Relaxed structures: Ni3Sn2 with Cu on 6 of 12 Ni sites and Al on 3 of 8 Sn sites

The cell and atoms relaxed within their starting symmetry. The learned potential PET-MAD chose the sites of any additives.

The crystal (Al3Cu6Ni6Sn5), relaxed in r2SCAN:
20
Lattice="5.0684 0.0014 0.0075 0.0018 7.1592 0.0128 0.0116 0.0148 8.0275" pbc="T T T"
Sn 1.305 6.693 0.837
Cu 0.014 2.003 1.048
Cu 2.496 2.025 1.048
Ni 1.234 4.183 0.979
Al 3.759 4.273 1.16
Cu 0.025 5.4 2.94
Sn 3.757 0.678 2.955
Ni 1.231 0.81 2.978
Ni 2.526 5.421 2.951
Al 1.342 3.181 3.209
Sn 3.737 3.941 4.721
Cu 0.036 1.743 5.075
Ni 2.515 1.716 5.077
Ni 3.848 6.425 5.081
Sn 1.321 6.479 5.08
Al 1.322 2.9 6.907
Cu 2.577 5.174 7.038
Cu 5.072 5.203 7.043
Ni 3.852 3.003 7.113
Sn 3.779 0.505 7.228
